Relaxed structures from a DFT study of MoO(PhEt) adsorbed on Mo(110)

They can include metastable forms and reference structures, such as a clean host or a free molecule. Learned potentials proposed many of the starting structures, and made any amorphous part.

A slab (C8H10Mo101O), relaxed in rev-vdW-DF2 with the first 50 atoms held:
120
Lattice="13.6343 0 0 -4.5448 12.8545 0 0 0 27.5" pbc="T T F"
Mo 0 0 6
Mo 2.727 0 6
Mo 5.454 0 6
Mo 8.181 0 6
Mo 10.907 0 6
Mo -0.909 2.571 6
Mo 1.818 2.571 6
Mo 4.545 2.571 6
Mo 7.272 2.571 6
Mo 9.998 2.571 6
Mo -1.818 5.142 6
Mo 0.909 5.142 6
Mo 3.636 5.142 6
Mo 6.363 5.142 6
Mo 9.089 5.142 6
Mo -2.727 7.713 6
Mo 0 7.713 6
Mo 2.727 7.713 6
Mo 5.454 7.713 6
Mo 8.181 7.713 6
Mo -3.636 10.284 6
Mo -0.909 10.284 6
Mo 1.818 10.284 6
Mo 4.545 10.284 6
Mo 7.272 10.284 6
Mo 0.909 1.286 8.226
Mo 3.636 1.286 8.226
Mo 6.363 1.286 8.226
Mo 9.089 1.286 8.226
Mo 11.816 1.286 8.226
Mo 0 3.856 8.226
Mo 2.727 3.856 8.226
Mo 5.454 3.856 8.226
Mo 8.181 3.856 8.226
Mo 10.907 3.856 8.226
Mo -0.909 6.427 8.226
Mo 1.818 6.427 8.226
Mo 4.545 6.427 8.226
Mo 7.272 6.427 8.226
Mo 9.999 6.427 8.226
Mo -1.818 8.998 8.226
Mo 0.909 8.998 8.226
Mo 3.636 8.998 8.226
Mo 6.363 8.998 8.226
Mo 9.089 8.998 8.226
Mo -2.727 11.569 8.226
Mo 0 11.569 8.226
Mo 2.727 11.569 8.226
Mo 5.454 11.569 8.226
Mo 8.181 11.569 8.226
Mo 1.817 2.553 10.424
Mo 4.531 2.554 10.441
Mo 9.998 2.571 10.449
Mo 5.448 7.72 10.444
Mo 8.21 7.738 10.417
Mo 3.64 12.852 10.45
Mo 10.906 0.001 10.457
Mo 13.632 0 10.458
Mo -0.904 2.579 10.453
Mo 7.254 2.577 10.474
Mo -1.817 5.149 10.459
Mo 0.917 5.146 10.459
Mo 3.66 5.144 10.456
Mo 6.346 5.139 10.496
Mo 9.094 5.146 10.468
Mo -2.714 7.707 10.457
Mo -0.003 7.713 10.451
Mo 2.74 7.698 10.475
Mo -3.626 10.292 10.462
Mo -0.909 10.279 10.461
Mo 1.818 10.278 10.456
Mo 4.539 10.281 10.457
Mo 7.265 10.29 10.451
Mo -1.811 12.842 10.463
Mo 0.915 12.845 10.463
Mo 7.271 6.581 12.533
Mo 6.404 1.243 12.595
Mo 0.887 1.267 12.557
Mo 3.661 1.269 12.606
Mo 9.102 1.289 12.6
Mo 11.814 1.264 12.609
Mo -0.001 3.846 12.595
Mo 2.699 3.829 12.583
Mo 10.978 3.789 12.586
Mo -0.937 6.415 12.604
Mo 1.797 6.481 12.615
Mo -1.822 8.973 12.601
Mo 0.911 8.989 12.596
Mo 3.644 8.997 12.593
Mo 6.344 9.02 12.595
Mo 9.093 9.029 12.556
Mo -2.713 11.563 12.599
Mo -0.002 11.559 12.61
Mo 2.733 11.565 12.601
Mo 5.459 11.574 12.604
Mo 8.18 11.574 12.601
Mo 8.258 3.83 12.674
Mo 10.001 6.369 12.667
Mo 5.445 3.754 12.788
Mo 4.542 6.385 12.797
O 8.432 5.558 13.977
Mo 6.51 5.204 14.515
C 2.993 5.553 14.522
C 3.703 3.183 14.619
C 2.587 4.134 14.689
H 2.162 6.265 14.784
H 3.451 2.13 14.882
C 4.275 5.965 15.186
C 4.975 3.629 15.261
H 1.696 3.898 15.281
H 4.269 6.968 15.621
H 5.522 2.824 15.765
C 4.987 4.931 15.928
H 6.919 6.674 17.11
C 5.435 5.078 17.37
H 6.168 4.282 17.593
H 5.306 7.257 17.571
C 6.031 6.444 17.723
H 4.569 4.874 18.029
H 6.341 6.47 18.777

A slab (C8H10Mo101O), relaxed in rev-vdW-DF2 with the first 50 atoms held:
120
Lattice="13.6343 0 0 -4.5448 12.8545 0 0 0 27.5" pbc="T T F"
Mo 0 0 6
Mo 2.727 0 6
Mo 5.454 0 6
Mo 8.181 0 6
Mo 10.907 0 6
Mo -0.909 2.571 6
Mo 1.818 2.571 6
Mo 4.545 2.571 6
Mo 7.272 2.571 6
Mo 9.998 2.571 6
Mo -1.818 5.142 6
Mo 0.909 5.142 6
Mo 3.636 5.142 6
Mo 6.363 5.142 6
Mo 9.089 5.142 6
Mo -2.727 7.713 6
Mo 0 7.713 6
Mo 2.727 7.713 6
Mo 5.454 7.713 6
Mo 8.181 7.713 6
Mo -3.636 10.284 6
Mo -0.909 10.284 6
Mo 1.818 10.284 6
Mo 4.545 10.284 6
Mo 7.272 10.284 6
Mo 0.909 1.286 8.226
Mo 3.636 1.286 8.226
Mo 6.363 1.286 8.226
Mo 9.089 1.286 8.226
Mo 11.816 1.286 8.226
Mo 0 3.856 8.226
Mo 2.727 3.856 8.226
Mo 5.454 3.856 8.226
Mo 8.181 3.856 8.226
Mo 10.907 3.856 8.226
Mo -0.909 6.427 8.226
Mo 1.818 6.427 8.226
Mo 4.545 6.427 8.226
Mo 7.272 6.427 8.226
Mo 9.999 6.427 8.226
Mo -1.818 8.998 8.226
Mo 0.909 8.998 8.226
Mo 3.636 8.998 8.226
Mo 6.363 8.998 8.226
Mo 9.089 8.998 8.226
Mo -2.727 11.569 8.226
Mo 0 11.569 8.226
Mo 2.727 11.569 8.226
Mo 5.454 11.569 8.226
Mo 8.181 11.569 8.226
Mo 4.53 2.535 10.417
Mo 9.998 2.571 10.449
Mo -1.815 5.139 10.45
Mo 3.627 5.145 10.444
Mo 8.192 7.731 10.441
Mo 7.288 10.29 10.424
Mo -0.001 0.003 10.458
Mo -0.911 2.572 10.457
Mo 1.81 2.575 10.451
Mo 7.269 2.565 10.468
Mo 0.909 5.148 10.457
Mo 6.36 5.158 10.497
Mo 9.079 5.156 10.473
Mo -2.716 7.71 10.463
Mo 0.005 7.715 10.456
Mo 2.744 7.706 10.476
Mo 5.459 7.69 10.456
Mo -3.621 10.281 10.463
Mo -0.905 10.285 10.461
Mo 1.817 10.286 10.451
Mo 4.544 10.275 10.459
Mo -1.822 12.842 10.462
Mo 0.919 12.845 10.457
Mo 6.357 12.847 10.453
Mo 3.629 12.851 10.459
Mo 5.309 3.806 12.533
Mo 9.176 1.242 12.586
Mo 0.903 1.284 12.602
Mo 3.608 1.271 12.556
Mo 11.836 1.294 12.609
Mo -0.004 3.849 12.604
Mo 10.907 3.843 12.6
Mo 2.7 3.867 12.595
Mo -0.903 6.423 12.601
Mo 1.82 6.42 12.593
Mo 10.051 6.403 12.595
Mo -1.809 9.003 12.61
Mo 0.918 8.999 12.596
Mo 3.577 8.999 12.617
Mo 6.38 9.032 12.583
Mo 9.113 8.981 12.605
Mo -2.717 11.558 12.6
Mo 0.023 11.581 12.601
Mo 2.729 11.599 12.604
Mo 5.463 11.573 12.595
Mo 8.191 11.595 12.557
Mo 6.419 1.303 12.668
Mo 8.23 3.792 12.674
Mo 4.582 6.443 12.796
Mo 7.363 6.468 12.784
O 6.659 3.051 13.977
Mo 6.349 4.984 14.513
C 4.84 8.18 14.527
C 7.312 8.307 14.627
C 6.042 9.038 14.69
H 3.891 8.725 14.787
H 8.217 8.898 14.89
C 4.886 6.844 15.203
C 7.323 6.956 15.264
H 5.964 9.961 15.275
H 3.945 6.508 15.65
H 8.272 6.709 15.751
C 6.101 6.51 15.931
H 7.077 4.03 16.947
C 6.082 5.954 17.342
H 8.18 5.316 17.493
H 5.088 5.512 17.525
C 7.168 4.906 17.618
H 6.182 6.788 18.064
H 7.089 4.521 18.645

A slab (C8H10Mo101O), relaxed in rev-vdW-DF2 with the first 50 atoms held:
120
Lattice="13.6343 0 0 -4.5448 12.8545 0 0 0 27.5" pbc="T T F"
Mo 0 0 6
Mo 2.727 0 6
Mo 5.454 0 6
Mo 8.181 0 6
Mo 10.907 0 6
Mo -0.909 2.571 6
Mo 1.818 2.571 6
Mo 4.545 2.571 6
Mo 7.272 2.571 6
Mo 9.998 2.571 6
Mo -1.818 5.142 6
Mo 0.909 5.142 6
Mo 3.636 5.142 6
Mo 6.363 5.142 6
Mo 9.089 5.142 6
Mo -2.727 7.713 6
Mo 0 7.713 6
Mo 2.727 7.713 6
Mo 5.454 7.713 6
Mo 8.181 7.713 6
Mo -3.636 10.284 6
Mo -0.909 10.284 6
Mo 1.818 10.284 6
Mo 4.545 10.284 6
Mo 7.272 10.284 6
Mo 0.909 1.286 8.226
Mo 3.636 1.286 8.226
Mo 6.363 1.286 8.226
Mo 9.089 1.286 8.226
Mo 11.816 1.286 8.226
Mo 0 3.856 8.226
Mo 2.727 3.856 8.226
Mo 5.454 3.856 8.226
Mo 8.181 3.856 8.226
Mo 10.907 3.856 8.226
Mo -0.909 6.427 8.226
Mo 1.818 6.427 8.226
Mo 4.545 6.427 8.226
Mo 7.272 6.427 8.226
Mo 9.999 6.427 8.226
Mo -1.818 8.998 8.226
Mo 0.909 8.998 8.226
Mo 3.636 8.998 8.226
Mo 6.363 8.998 8.226
Mo 9.089 8.998 8.226
Mo -2.727 11.569 8.226
Mo 0 11.569 8.226
Mo 2.727 11.569 8.226
Mo 5.454 11.569 8.226
Mo 8.181 11.569 8.226
Mo 1.822 2.569 10.45
Mo 3.635 5.142 10.449
Mo 9.089 5.123 10.424
Mo 11.803 5.125 10.441
Mo -0.915 10.291 10.444
Mo 1.847 10.309 10.417
Mo 5.447 0.006 10.451
Mo 8.191 0.008 10.462
Mo -0.903 2.562 10.463
Mo 4.543 2.572 10.457
Mo 7.269 2.571 10.458
Mo 10.006 2.558 10.463
Mo 0.892 5.148 10.474
Mo 6.367 5.149 10.453
Mo -2.703 7.715 10.455
Mo -0.016 7.71 10.496
Mo 2.731 7.717 10.468
Mo 5.455 7.721 10.459
Mo 8.188 7.717 10.459
Mo -3.623 10.269 10.476
Mo 4.557 10.278 10.457
Mo 7.269 10.284 10.451
Mo 9.09 12.849 10.457
Mo -1.824 12.852 10.457
Mo 6.363 12.85 10.461
Mo 0.907 9.15 12.533
Mo 0.916 1.281 12.601
Mo 3.642 1.291 12.604
Mo 6.362 1.291 12.601
Mo 9.104 1.28 12.599
Mo 11.815 1.275 12.61
Mo 0.042 3.814 12.595
Mo 5.452 3.834 12.609
Mo 8.159 3.838 12.557
Mo 10.932 3.841 12.607
Mo 2.74 3.86 12.6
Mo 4.615 6.36 12.586
Mo 7.271 6.417 12.595
Mo 9.971 6.4 12.582
Mo 6.335 8.986 12.604
Mo 9.069 9.052 12.616
Mo 5.45 11.544 12.601
Mo -2.719 11.568 12.593
Mo -0.019 11.59 12.595
Mo 2.73 11.6 12.556
Mo 8.182 11.56 12.596
Mo 1.897 6.402 12.674
Mo 3.638 8.94 12.668
Mo -0.915 6.326 12.786
Mo -1.821 8.956 12.798
O 2.07 8.129 13.976
Mo 0.147 7.774 14.516
C 10.263 8.124 14.522
C 10.974 5.75 14.613
C 9.858 6.703 14.687
H 9.431 8.834 14.786
H 10.721 4.698 14.877
C -2.093 8.531 15.194
C -1.386 6.193 15.256
H 8.97 6.467 15.283
H -2.095 9.528 15.648
H -0.84 5.387 15.759
C -1.376 7.494 15.923
C -0.931 7.656 17.359
H -0.622 8.701 17.537
H -0.047 7.021 17.556
H 11.28 6.231 18.204
H 10.7 7.912 18.186
C -2.05 7.278 18.344
H -1.717 7.404 19.384

A slab (C8H10Mo101O), relaxed in rev-vdW-DF2 with the first 50 atoms held:
120
Lattice="13.6343 0 0 -4.5448 12.8545 0 0 0 27.5" pbc="T T F"
Mo 0 0 6
Mo 2.727 0 6
Mo 5.454 0 6
Mo 8.181 0 6
Mo 10.907 0 6
Mo -0.909 2.571 6
Mo 1.818 2.571 6
Mo 4.545 2.571 6
Mo 7.272 2.571 6
Mo 9.998 2.571 6
Mo -1.818 5.142 6
Mo 0.909 5.142 6
Mo 3.636 5.142 6
Mo 6.363 5.142 6
Mo 9.089 5.142 6
Mo -2.727 7.713 6
Mo 0 7.713 6
Mo 2.727 7.713 6
Mo 5.454 7.713 6
Mo 8.181 7.713 6
Mo -3.636 10.284 6
Mo -0.909 10.284 6
Mo 1.818 10.284 6
Mo 4.545 10.284 6
Mo 7.272 10.284 6
Mo 0.909 1.286 8.226
Mo 3.636 1.286 8.226
Mo 6.363 1.286 8.226
Mo 9.089 1.286 8.226
Mo 11.816 1.286 8.226
Mo 0 3.856 8.226
Mo 2.727 3.856 8.226
Mo 5.454 3.856 8.226
Mo 8.181 3.856 8.226
Mo 10.907 3.856 8.226
Mo -0.909 6.427 8.226
Mo 1.818 6.427 8.226
Mo 4.545 6.427 8.226
Mo 7.272 6.427 8.226
Mo 9.999 6.427 8.226
Mo -1.818 8.998 8.226
Mo 0.909 8.998 8.226
Mo 3.636 8.998 8.226
Mo 6.363 8.998 8.226
Mo 9.089 8.998 8.226
Mo -2.727 11.569 8.226
Mo 0 11.569 8.226
Mo 2.727 11.569 8.226
Mo 5.454 11.569 8.226
Mo 8.181 11.569 8.226
Mo 1.822 2.569 10.45
Mo 3.635 5.142 10.449
Mo 9.089 5.123 10.424
Mo 11.803 5.125 10.441
Mo -0.915 10.291 10.444
Mo 1.847 10.309 10.417
Mo 5.447 0.006 10.451
Mo 8.191 0.008 10.462
Mo -0.903 2.562 10.464
Mo 4.543 2.572 10.457
Mo 7.269 2.571 10.458
Mo 10.006 2.558 10.463
Mo 0.892 5.148 10.474
Mo 6.367 5.149 10.453
Mo -2.703 7.715 10.455
Mo -0.016 7.71 10.497
Mo 2.731 7.717 10.469
Mo 5.455 7.721 10.459
Mo 8.188 7.717 10.459
Mo -3.623 10.269 10.475
Mo 4.557 10.278 10.457
Mo 7.269 10.284 10.451
Mo 9.09 12.849 10.457
Mo -1.824 12.852 10.457
Mo 6.363 12.85 10.461
Mo 0.907 9.151 12.533
Mo 0.916 1.281 12.601
Mo 3.642 1.29 12.604
Mo 6.362 1.291 12.601
Mo 9.104 1.28 12.599
Mo 11.815 1.275 12.61
Mo 0.042 3.814 12.595
Mo 5.452 3.834 12.609
Mo 8.159 3.838 12.557
Mo 10.932 3.841 12.607
Mo 2.739 3.86 12.6
Mo 4.615 6.36 12.586
Mo 7.27 6.417 12.595
Mo 9.97 6.4 12.581
Mo 6.334 8.986 12.604
Mo 9.068 9.052 12.615
Mo 5.45 11.544 12.601
Mo -2.719 11.568 12.593
Mo -0.019 11.59 12.595
Mo 2.73 11.6 12.556
Mo 8.182 11.56 12.596
Mo 1.896 6.402 12.674
Mo 3.637 8.94 12.668
Mo -0.916 6.325 12.787
Mo -1.821 8.956 12.798
O 2.069 8.129 13.977
Mo 0.146 7.774 14.518
C 10.262 8.123 14.52
C 10.974 5.75 14.612
C 9.857 6.702 14.686
H 9.43 8.833 14.784
H 10.721 4.697 14.877
C -2.093 8.531 15.19
C -1.386 6.193 15.254
H 8.97 6.465 15.283
H -2.098 9.527 15.646
H -0.841 5.387 15.758
C -1.378 7.494 15.922
C -0.958 7.652 17.367
H -0.084 7.009 17.579
H -0.643 8.693 17.551
H 11.223 6.239 18.179
H 10.659 7.926 18.151
C -2.1 7.283 18.327
H -1.788 7.404 19.375

A slab (C8H10Mo101O), relaxed in rev-vdW-DF2 with the first 50 atoms held:
120
Lattice="13.6343 0 0 -4.5448 12.8545 0 0 0 27.5" pbc="T T F"
Mo 0 0 6
Mo 2.727 0 6
Mo 5.454 0 6
Mo 8.181 0 6
Mo 10.907 0 6
Mo -0.909 2.571 6
Mo 1.818 2.571 6
Mo 4.545 2.571 6
Mo 7.272 2.571 6
Mo 9.998 2.571 6
Mo -1.818 5.142 6
Mo 0.909 5.142 6
Mo 3.636 5.142 6
Mo 6.363 5.142 6
Mo 9.089 5.142 6
Mo -2.727 7.713 6
Mo 0 7.713 6
Mo 2.727 7.713 6
Mo 5.454 7.713 6
Mo 8.181 7.713 6
Mo -3.636 10.284 6
Mo -0.909 10.284 6
Mo 1.818 10.284 6
Mo 4.545 10.284 6
Mo 7.272 10.284 6
Mo 0.909 1.286 8.226
Mo 3.636 1.286 8.226
Mo 6.363 1.286 8.226
Mo 9.089 1.286 8.226
Mo 11.816 1.286 8.226
Mo 0 3.856 8.226
Mo 2.727 3.856 8.226
Mo 5.454 3.856 8.226
Mo 8.181 3.856 8.226
Mo 10.907 3.856 8.226
Mo -0.909 6.427 8.226
Mo 1.818 6.427 8.226
Mo 4.545 6.427 8.226
Mo 7.272 6.427 8.226
Mo 9.999 6.427 8.226
Mo -1.818 8.998 8.226
Mo 0.909 8.998 8.226
Mo 3.636 8.998 8.226
Mo 6.363 8.998 8.226
Mo 9.089 8.998 8.226
Mo -2.727 11.569 8.226
Mo 0 11.569 8.226
Mo 2.727 11.569 8.226
Mo 5.454 11.569 8.226
Mo 8.181 11.569 8.226
Mo 5.469 0.009 10.435
Mo 1.825 2.571 10.442
Mo 9.997 2.577 10.448
Mo 10.905 7.678 10.415
Mo 7.272 10.284 10.446
Mo 9.974 10.286 10.449
Mo 9.084 12.851 10.437
Mo 2.728 0.011 10.469
Mo 8.188 0.002 10.455
Mo -0.901 2.567 10.468
Mo 4.548 2.561 10.462
Mo 7.275 2.572 10.46
Mo -1.807 5.137 10.455
Mo 0.9 5.14 10.466
Mo 3.642 5.134 10.455
Mo 6.362 5.139 10.464
Mo 9.087 5.133 10.46
Mo 0 7.709 10.48
Mo 2.731 7.711 10.456
Mo 5.461 7.715 10.459
Mo 8.181 7.715 10.46
Mo -0.917 10.291 10.454
Mo 1.824 10.284 10.457
Mo 4.551 10.288 10.456
Mo 6.371 12.85 10.471
Mo 6.357 1.248 12.579
Mo 3.645 1.263 12.614
Mo 9.092 1.292 12.596
Mo 11.769 1.346 12.604
Mo 5.465 3.846 12.6
Mo 8.181 3.849 12.602
Mo -0.006 3.92 12.593
Mo 2.755 3.851 12.576
Mo 10.928 3.878 12.599
Mo 1.915 6.377 12.591
Mo 4.573 6.416 12.617
Mo 7.264 6.415 12.6
Mo 10.002 6.423 12.559
Mo -1.894 8.987 12.575
Mo 3.631 8.986 12.602
Mo 6.351 8.997 12.59
Mo 9.064 8.978 12.571
Mo 2.744 11.541 12.602
Mo 5.445 11.568 12.589
Mo 0.9 1.304 12.671
Mo -0.85 6.475 12.693
Mo 0.998 8.935 12.694
Mo 0.014 11.521 12.657
Mo 8.197 11.588 12.708
Mo -2.74 11.572 12.752
O -0.499 8.27 14.012
Mo -1.019 10.23 14.475
C 13.028 0.609 14.613
C 1.848 0.394 14.733
C 0.688 1.26 14.844
H 12.149 1.241 14.882
C 9.478 11.211 14.885
C -2.8 11.781 14.905
C 8.307 12.04 14.889
H 2.809 0.824 15.066
H -0.014 3.238 15.31
H 9.376 10.186 15.255
H 7.401 11.688 15.386
H 1.734 3.015 15.5
C 0.759 2.524 15.669
H -2.1 11.392 15.739
C 0.553 2.259 17.166
H -0.431 1.802 17.356
H 1.324 1.575 17.551
H 0.609 3.195 17.74
